Relaxed structures: Pm-3m YZn(110) on P4/mmm Ba2Nb5O9(001)

6 cells of YZn(110) on 6 of Ba2Nb5O9(001), with [1-12] along [100]; the film is strained by +1.6% and −4.2% in the plane and +1.1% along its normal. The learned potential PET-MAD placed the film on the substrate, for up to three pairs of terminations. DFT then relaxed up to 6 Å on each side of the interface, with the rest of the substrate held and the rest of the film rigid, and the same atoms of each slab alone.

The interface (12 Ba, 30 Nb, 54 O, 30 Y and 30 Zn atoms), relaxed in r2SCAN+rVV10:
156
Lattice="8.3361 0 0 0 12.5041 0 0 0 35.84" pbc="T T F"
O 2.078 2.077 6.527
O 6.246 2.077 6.527
O 2.078 6.245 6.527
O 6.246 6.245 6.527
O 2.078 10.414 6.527
O 6.246 10.414 6.527
Ba 0.007 4.166 6.658
Ba 4.175 4.166 6.658
Ba 0.007 8.334 6.658
Ba 4.175 8.334 6.658
Ba 0.007 12.502 6.658
Ba 4.175 12.502 6.658
Nb 2.084 2.082 8.504
O 4.167 2.082 8.488
Nb 6.252 2.082 8.504
O 8.335 2.082 8.488
O 2.086 4.165 8.488
O 6.254 4.165 8.488
Nb 2.084 6.25 8.504
O 4.167 6.25 8.488
Nb 6.252 6.25 8.504
O 8.335 6.25 8.488
O 2.086 8.332 8.488
O 6.254 8.332 8.488
Nb 2.084 10.418 8.504
O 4.167 10.418 8.488
Nb 6.252 10.418 8.504
O 8.335 10.418 8.488
O 2.086 12.501 8.488
O 6.254 12.501 8.488
O 2.082 2.081 10.478
O 6.25 2.081 10.478
O 2.082 6.249 10.478
O 6.25 6.249 10.478
O 2.082 10.417 10.478
O 6.25 10.417 10.478
Ba 0.001 -0.001 10.627
Ba 4.169 -0.001 10.627
Ba 0.001 4.167 10.627
Ba 4.169 4.167 10.627
Ba 0.001 8.335 10.627
Ba 4.169 8.335 10.627
O 2.078 0.001 12.512
O 4.15 2.084 12.479
O 8.324 2.081 12.55
O 6.242 4.173 12.464
O 0 6.25 12.472
O 2.096 8.328 12.464
O 0.013 10.42 12.549
O 4.186 10.417 12.48
O 6.26 12.5 12.511
Nb 2.062 2.086 12.648
Nb 6.241 2.084 12.638
O 2.074 4.163 12.573
Nb 2.088 6.237 12.648
O 4.168 6.25 12.565
Nb 6.248 6.263 12.648
O 6.264 8.338 12.573
Nb 2.095 10.417 12.638
Nb 6.274 10.414 12.648
Nb 2.078 0.007 14.629
Nb 4.125 2.087 14.575
O 4.131 4.168 14.64
Nb 6.226 4.176 14.564
O 8.312 4.158 14.624
Nb 0.002 6.25 14.585
O 0.025 8.343 14.624
Nb 2.11 8.324 14.564
O 4.205 8.333 14.641
Nb 4.212 10.414 14.575
O 4.168 12.502 14.598
Nb 6.259 12.495 14.627
Nb 8.32 2.077 14.682
Nb 2.054 4.152 14.725
Nb 4.168 6.25 14.711
Nb 6.283 8.351 14.724
Nb 0.019 10.424 14.682
O 0 12.503 14.67
Nb 6.055 2.21 16.601
O 6.217 4.192 16.635
O 0.001 6.252 16.648
O 2.12 8.309 16.635
Nb 2.283 10.29 16.603
O 6.107 0.081 16.713
O 4.038 1.963 16.676
Nb 6.307 6.209 16.683
Nb 2.033 6.292 16.685
O 4.299 10.538 16.678
O 2.23 12.42 16.716
Nb 1.927 2.025 16.792
O 8.169 2.046 16.803
O 4.17 6.252 16.826
O 0.168 10.456 16.803
Nb 6.409 10.478 16.791
O 1.988 4.139 16.855
O 6.352 8.363 16.853
Y 4.17 0.002 18.027
Y 7.501 1.744 19.044
Y 0.845 10.776 19.04
Y 1.553 4.253 19.127
Y 4.176 6.255 19.105
Y 6.806 8.25 19.12
Zn 4.559 2.77 19.373
Zn 6.982 5.304 19.39
Zn 1.372 7.203 19.393
Zn 3.8 9.733 19.372
Zn 1.858 1.176 19.532
Zn 6.486 11.336 19.528
Zn 5.37 0.733 21.148
Zn 2.993 11.776 21.139
Zn 0.138 3.108 21.631
Zn 8.222 9.392 21.625
Zn 2.83 5.37 21.747
Zn 5.531 7.139 21.746
Y 0.013 -0.001 21.849
Y 5.657 4.062 21.752
Y 0.012 6.252 21.842
Y 2.702 8.448 21.751
Y 2.895 2.195 21.891
Y 5.467 10.311 21.891
Y 4.179 0.001 24.304
Zn 1.4 1.043 24.304
Y 6.958 2.085 24.304
Zn 4.179 3.127 24.304
Y 1.4 4.169 24.304
Zn 6.958 5.211 24.304
Y 4.179 6.253 24.304
Zn 1.4 7.295 24.304
Y 6.958 8.337 24.304
Zn 4.179 9.379 24.304
Y 1.4 10.421 24.304
Zn 6.958 11.463 24.304
Y 0.015 -0.001 26.815
Y 2.793 2.083 26.815
Y 5.572 4.167 26.815
Y 0.015 6.251 26.815
Y 2.793 8.335 26.815
Y 5.572 10.419 26.815
Zn 5.573 1.043 26.875
Zn 0.016 3.127 26.875
Zn 2.794 5.211 26.875
Zn 5.573 7.295 26.875
Zn 0.016 9.379 26.875
Zn 2.794 11.463 26.875
Zn 1.405 1.032 29.285
Y 6.961 2.075 29.348
Zn 4.183 3.116 29.285
Y 1.403 4.159 29.348
Zn 6.962 5.2 29.285
Y 4.182 6.243 29.348
Zn 1.405 7.284 29.285
Y 6.961 8.327 29.348
Zn 4.183 9.368 29.285
Y 1.403 10.411 29.348
Zn 6.962 11.453 29.285
Y 4.182 12.495 29.348

The strained slab of Pm-3m YZn(110) alone (30 Y and 30 Zn atoms), relaxed in r2SCAN+rVV10:
60
Lattice="8.3361 0 0 0 12.5041 0 0 0 24" pbc="T T F"
Y 6.972 2.088 6.976
Y 1.415 4.168 6.978
Y 4.193 6.25 6.977
Y 6.971 8.34 6.977
Y 1.414 10.421 6.978
Y 4.193 12.502 6.976
Zn 1.414 1.041 7.071
Zn 4.19 3.119 7.07
Zn 6.975 5.214 7.07
Zn 1.414 7.293 7.071
Zn 4.19 9.373 7.07
Zn 6.974 11.466 7.07
Zn 5.578 1.047 9.432
Zn 0.021 3.131 9.436
Zn 2.799 5.214 9.435
Zn 5.578 7.3 9.433
Zn 0.021 9.384 9.435
Zn 2.799 11.466 9.435
Y 0.02 0.004 9.511
Y 2.799 2.086 9.511
Y 5.578 4.171 9.508
Y 0.02 6.256 9.51
Y 2.799 8.338 9.511
Y 5.577 10.423 9.509
Y 4.189 0.005 12.005
Zn 1.41 1.047 12.005
Y 6.967 2.089 12.005
Zn 4.189 3.131 12.005
Y 1.41 4.173 12.005
Zn 6.967 5.215 12.005
Y 4.189 6.257 12.005
Zn 1.41 7.299 12.005
Y 6.967 8.341 12.005
Zn 4.189 9.383 12.005
Y 1.41 10.425 12.005
Zn 6.967 11.467 12.005
Y 0.024 0.003 14.516
Y 2.803 2.087 14.516
Y 5.581 4.171 14.516
Y 0.024 6.255 14.516
Y 2.803 8.339 14.516
Y 5.581 10.423 14.516
Zn 5.583 1.046 14.576
Zn 0.025 3.13 14.576
Zn 2.804 5.214 14.576
Zn 5.583 7.298 14.576
Zn 0.025 9.382 14.576
Zn 2.804 11.466 14.576
Zn 1.414 1.036 16.986
Y 6.97 2.078 17.049
Zn 4.193 3.12 16.986
Y 1.413 4.162 17.049
Zn 6.971 5.204 16.986
Y 4.192 6.247 17.049
Zn 1.414 7.288 16.986
Y 6.97 8.331 17.049
Zn 4.193 9.372 16.986
Y 1.413 10.415 17.049
Zn 6.971 11.456 16.986
Y 4.192 12.499 17.049

The interface (12 Ba, 30 Nb, 54 O, 30 Y and 30 Zn atoms), relaxed in r2SCAN+rVV10:
156
Lattice="8.3361 0 0 0 12.5041 0 0 0 38.4" pbc="T T F"
O 2.082 0.002 7.442
O 6.25 0.002 7.442
O 0.001 2.089 7.444
O 4.169 2.089 7.444
O 2.082 4.17 7.442
O 6.25 4.17 7.442
O 0.001 6.257 7.444
O 4.169 6.257 7.444
O 2.082 8.338 7.442
O 6.25 8.338 7.442
O 0.001 10.425 7.444
O 4.169 10.425 7.444
Nb 2.091 2.091 7.559
Nb 6.259 2.091 7.559
Nb 2.091 6.259 7.559
Nb 6.259 6.259 7.559
Nb 2.091 10.427 7.559
Nb 6.259 10.427 7.559
Nb 0.001 2.083 9.498
Nb 4.169 2.083 9.498
Nb 2.087 4.161 9.499
Nb 6.255 4.161 9.499
Nb 0.001 6.251 9.498
Nb 4.169 6.251 9.498
Nb 2.087 8.329 9.499
Nb 6.255 8.329 9.499
Nb 0.001 10.419 9.498
Nb 4.169 10.419 9.498
Nb 2.087 12.497 9.499
Nb 6.255 12.497 9.499
O 0.002 -0.001 9.605
O 4.17 -0.001 9.605
O 0.002 4.167 9.605
O 4.17 4.167 9.605
O 0.002 8.335 9.605
O 4.17 8.335 9.605
Nb 2.086 2.085 11.557
Nb 6.254 2.085 11.557
Nb 2.086 6.253 11.557
Nb 6.254 6.253 11.557
Nb 2.086 10.421 11.557
Nb 6.254 10.421 11.557
O 2.084 0 11.669
O 6.252 0 11.669
O 0 2.084 11.669
O 4.168 2.084 11.669
O 2.084 4.168 11.669
O 6.252 4.168 11.669
O 0 6.252 11.669
O 4.168 6.252 11.669
O 2.084 8.336 11.669
O 6.252 8.336 11.669
O 0 10.42 11.669
O 4.168 10.42 11.669
Ba 0.001 0.001 13.588
Ba 4.169 0.001 13.579
Ba 0.001 4.161 13.57
Ba 4.175 4.17 13.568
O 2.094 6.214 13.648
O 6.245 6.293 13.649
Ba 0.001 8.346 13.57
Ba 4.162 8.336 13.568
O 6.281 2.046 13.674
O 2.056 10.463 13.675
O 2.084 2.071 13.751
O 6.253 10.436 13.751
O 6.267 4.177 15.546
O 2.07 8.33 15.544
Nb 6.276 6.248 15.635
O 0.001 6.254 15.57
Nb 2.06 6.261 15.634
O 4.169 6.254 15.631
O 0.042 2.083 15.738
Nb 2.101 2.093 15.704
O 4.17 2.089 15.659
Nb 6.258 2.093 15.683
O 2.088 4.153 15.706
O 6.248 8.355 15.707
Nb 2.08 10.418 15.684
O 4.165 10.421 15.659
Nb 6.235 10.417 15.705
O 8.294 10.427 15.74
O 6.25 12.496 15.747
O 2.086 0.011 15.75
O 6.252 2.246 17.542
O 6.32 6.16 17.519
O 2.021 6.346 17.519
O 2.083 10.252 17.542
Ba 4.17 0.007 17.624
Ba 4.215 4.259 17.568
Ba 4.12 8.25 17.567
Ba 8.335 0.003 17.699
Ba 8.317 4.168 17.668
Ba 0.019 8.343 17.667
O 2.235 2.12 17.82
O 6.096 10.392 17.82
Y 2.521 2.131 20.157
Y 5.8 10.383 20.157
Zn 5.584 1.075 20.782
Zn 2.725 11.444 20.78
Zn 2.793 5.175 20.871
Zn 5.518 7.34 20.873
Zn 8.235 3.098 21.013
Zn 0.085 9.426 21.012
Y 8.324 6.263 21.138
Y 5.495 4.101 21.162
Y 2.82 8.418 21.159
Y 8.324 0.011 21.291
Y 4.154 0.006 23.156
Zn 1.545 1.262 23.366
Zn 4.013 2.978 23.37
Y 1.406 4.193 23.382
Y 6.903 8.334 23.38
Zn 4.292 9.538 23.375
Zn 6.768 11.265 23.368
Y 6.919 2.057 23.535
Zn 6.962 5.193 23.518
Y 4.155 6.259 23.459
Zn 1.348 7.335 23.518
Y 1.39 10.467 23.535
Y 8.323 0.01 25.976
Zn 5.545 1.052 25.976
Y 2.766 2.094 25.976
Zn 8.323 3.136 25.976
Y 5.545 4.178 25.976
Zn 2.766 5.22 25.976
Y 8.323 6.262 25.976
Zn 5.545 7.304 25.976
Y 2.766 8.346 25.976
Zn 8.323 9.388 25.976
Y 5.545 10.43 25.976
Zn 2.766 11.472 25.976
Y 4.159 0.007 28.487
Zn 1.381 1.051 28.547
Y 6.937 2.091 28.487
Zn 4.16 3.135 28.547
Y 1.38 4.175 28.487
Zn 6.938 5.219 28.547
Y 4.159 6.259 28.487
Zn 1.381 7.303 28.547
Y 6.937 8.343 28.487
Zn 4.16 9.387 28.547
Y 1.38 10.427 28.487
Zn 6.938 11.471 28.547
Y 8.326 -0.001 31.02
Zn 5.549 1.041 30.957
Y 2.769 2.083 31.02
Zn 8.327 3.125 30.957
Y 5.547 4.167 31.02
Zn 2.77 5.209 30.957
Y 8.326 6.251 31.02
Zn 5.549 7.293 30.957
Y 2.769 8.335 31.02
Zn 8.327 9.377 30.957
Y 5.547 10.419 31.02
Zn 2.77 11.461 30.957
